Relaxed point defects in Ti6SiGe (P-4)

Each is one defect in a periodic cell, named by the atoms that it adds and removes. Nearby atoms may have rearranged, and its site needn't be the most stable one. Unless it was free, the lattice is the bulk crystal's, which may come from another functional.

One Ti vacancy (Ge8Si8Ti47, net moment 0.7 μB), relaxed in r2SCAN:
63
Lattice="0 0 10.2493 0 -10.1831 -5.1246 10.1831 0 5.1246" pbc="T T T"
Ti 3.978 -9.357 -2.374
Ti 0.285 -8.695 -1.437
Ti 1.042 -5.941 -0.169
Ti 2.851 -8.365 0.02
Ti 1.811 -2.864 -0.018
Ti 5.954 -9.109 0.158
Si 0.411 -8.108 1.09
Ti 6.586 -5.4 1.085
Ti 3.608 -4.79 1.13
Ti 1.459 -0.293 1.427
Ti 8.729 -9.865 1.451
Ge 4.658 -7.181 1.473
Ge 5.537 -3.013 1.466
Ti 9.362 -6.204 2.409
Ti 0.816 -3.984 2.369
Ti 2.176 -6.932 2.541
Ti 8.003 -3.242 2.544
Ti 6.938 -7.985 2.625
Ti 3.246 -2.178 2.583
Ti 3.977 -9.373 2.754
Ti 6.208 -0.818 2.755
Ti 0.32 -8.726 3.69
Ge 7.163 -5.509 3.667
Ge 3.038 -4.655 3.675
Ti 4.807 -6.599 4.002
Ti 5.425 -3.595 4.003
Si 2.058 -0.431 4.023
Si 8.121 -9.726 4.05
Ti 9.116 -4.18 4.903
Ti 1.075 -5.94 4.953
Ti 1.817 -2.858 5.105
Ti 7.301 -1.772 5.14
Ti 2.88 -8.375 5.151
Ti 8.261 -7.286 5.192
Ti 5.939 -9.153 5.301
Ti 4.234 -1.082 5.279
Si 0.441 -8.102 6.216
Si 9.731 -2.056 6.208
Ti 3.609 -4.8 6.258
Ti 8.707 -9.872 6.58
Ge 4.731 -7.155 6.568
Ge 5.575 -3.062 6.562
Ti 1.459 -0.298 6.553
Ti 0.818 -3.982 7.491
Ti 9.456 -6.228 7.619
Ti 8.001 -3.284 7.625
Ti 2.205 -6.932 7.656
Ti 3.268 -2.196 7.691
Ti 6.885 -8.043 7.755
Ti 6.221 -0.834 7.863
Ge 7.133 -5.545 8.643
Ge 3.009 -4.655 8.795
Ti 9.877 -1.461 8.8
Ti 4.773 -6.596 9.145
Ti 5.398 -3.601 9.128
Si 2.075 -0.452 9.147
Si 8.132 -9.737 9.174
Ti 9.071 -4.241 10.042
Ti 8.368 -7.289 10.212
Ti 7.321 -1.816 10.253
Ti 4.236 -1.104 10.399
Si 9.735 -2.07 11.327
Ti 9.889 -1.456 13.926

One Ge vacancy (Ge7Si8Ti48, net moment 2.6 μB), relaxed in r2SCAN:
63
Lattice="0 0 10.2493 0 -10.1831 -5.1246 10.1831 0 5.1246" pbc="T T T"
Ti 3.983 -9.356 -2.364
Ti 0.302 -8.713 -1.448
Ti 1.088 -5.939 -0.142
Ti 2.867 -8.347 0.008
Ti 1.814 -2.867 -0.002
Ti 5.941 -9.054 0.106
Ti 6.6 -5.375 1.023
Si 0.442 -8.114 1.088
Ti 3.627 -4.782 1.116
Ti 8.727 -9.877 1.426
Ti 1.448 -0.298 1.433
Ge 4.656 -7.168 1.467
Ge 5.54 -3.003 1.467
Ti 9.351 -6.193 2.289
Ti 0.813 -4.011 2.368
Ti 2.177 -6.932 2.542
Ti 8.012 -3.242 2.534
Ti 6.941 -8.012 2.559
Ti 3.264 -2.166 2.587
Ti 3.988 -9.363 2.761
Ti 6.198 -0.82 2.759
Ge 7.187 -5.542 3.618
Ti 0.302 -8.732 3.679
Ge 3.02 -4.65 3.66
Si 8.119 -9.743 4.028
Ti 4.81 -6.575 4.005
Ti 5.417 -3.618 4.008
Si 2.071 -0.432 4.031
Ti 1.078 -5.93 4.968
Ti 9.101 -4.245 4.954
Ti 2.874 -8.362 5.143
Ti 8.373 -7.324 5.105
Ti 1.827 -2.857 5.106
Ti 7.326 -1.825 5.138
Ti 5.95 -9.098 5.28
Ti 4.247 -1.085 5.273
Si 0.429 -8.113 6.2
Ti 6.619 -5.4 6.249
Si 9.724 -2.084 6.229
Ti 3.618 -4.783 6.261
Ti 8.717 -9.886 6.561
Ge 4.66 -7.158 6.592
Ge 5.543 -3.024 6.594
Ti 1.471 -0.297 6.564
Ti 9.362 -6.209 7.516
Ti 0.83 -3.976 7.477
Ti 6.92 -7.999 7.706
Ti 2.173 -6.927 7.657
Ti 7.993 -3.326 7.704
Ti 3.266 -2.177 7.718
Ti 6.204 -0.823 7.886
Ge 3.006 -4.648 8.79
Ti 9.883 -1.472 8.807
Ti 4.841 -6.54 9.124
Ti 5.434 -3.669 9.129
Si 8.119 -9.744 9.154
Si 2.07 -0.444 9.16
Ti 8.36 -7.265 10.121
Ti 9.103 -4.236 10.085
Ti 7.331 -1.849 10.24
Ti 4.246 -1.09 10.399
Si 9.748 -2.062 11.342
Ti 9.881 -1.458 13.947

One Si vacancy (Ge8Si7Ti48, net moment 0.1 μB), relaxed in r2SCAN:
63
Lattice="0 0 10.2493 0 -10.1831 -5.1246 10.1831 0 5.1246" pbc="T T T"
Ti 3.987 -9.377 -2.368
Ti 0.285 -8.724 -1.434
Ti 1.073 -5.951 -0.161
Ti 2.863 -8.368 0.011
Ti 1.807 -2.863 -0.021
Ti 5.929 -9.097 0.151
Si 0.44 -8.121 1.094
Ti 6.58 -5.397 1.132
Ti 3.599 -4.789 1.128
Ti 1.464 -0.303 1.433
Ti 8.685 -9.883 1.49
Ge 4.646 -7.175 1.465
Ge 5.523 -3.016 1.451
Ti 9.362 -6.215 2.364
Ti 0.811 -3.97 2.372
Ti 6.926 -7.999 2.593
Ti 2.178 -6.957 2.551
Ti 7.997 -3.226 2.555
Ti 3.239 -2.188 2.59
Ti 3.972 -9.372 2.745
Ti 6.192 -0.831 2.749
Ti 0.261 -8.743 3.688
Ge 7.181 -5.532 3.672
Ge 3.006 -4.657 3.666
Ti 4.79 -6.581 4.005
Ti 5.407 -3.594 3.995
Si 2.063 -0.441 4.035
Si 8.108 -9.735 4.071
Ti 1.079 -5.961 4.968
Ti 9.11 -4.225 4.963
Ti 2.87 -8.377 5.141
Ti 8.364 -7.315 5.144
Ti 1.808 -2.874 5.113
Ti 7.341 -1.728 5.094
Ti 4.245 -1.048 5.281
Ti 5.969 -9.119 5.368
Si 0.436 -8.143 6.216
Si 9.738 -2.041 6.208
Ti 6.575 -5.403 6.267
Ti 3.627 -4.788 6.26
Ti 8.708 -9.905 6.607
Ge 4.668 -7.18 6.597
Ge 5.557 -2.987 6.569
Ti 1.445 -0.302 6.573
Ti 0.816 -3.979 7.492
Ti 9.378 -6.243 7.552
Ti 2.174 -6.944 7.66
Ti 8.003 -3.23 7.664
Ti 3.248 -2.174 7.695
Ti 6.957 -8.056 7.821
Ti 6.204 -0.81 7.889
Ge 7.178 -5.525 8.794
Ge 3.008 -4.65 8.785
Ti 9.879 -1.451 8.803
Ti 4.79 -6.571 9.12
Ti 5.402 -3.61 9.103
Si 2.066 -0.441 9.153
Ti 9.113 -4.239 10.091
Ti 8.397 -7.309 10.25
Ti 7.316 -1.824 10.27
Ti 4.225 -1.077 10.416
Si 9.74 -2.074 11.332
Ti 9.877 -1.443 13.914
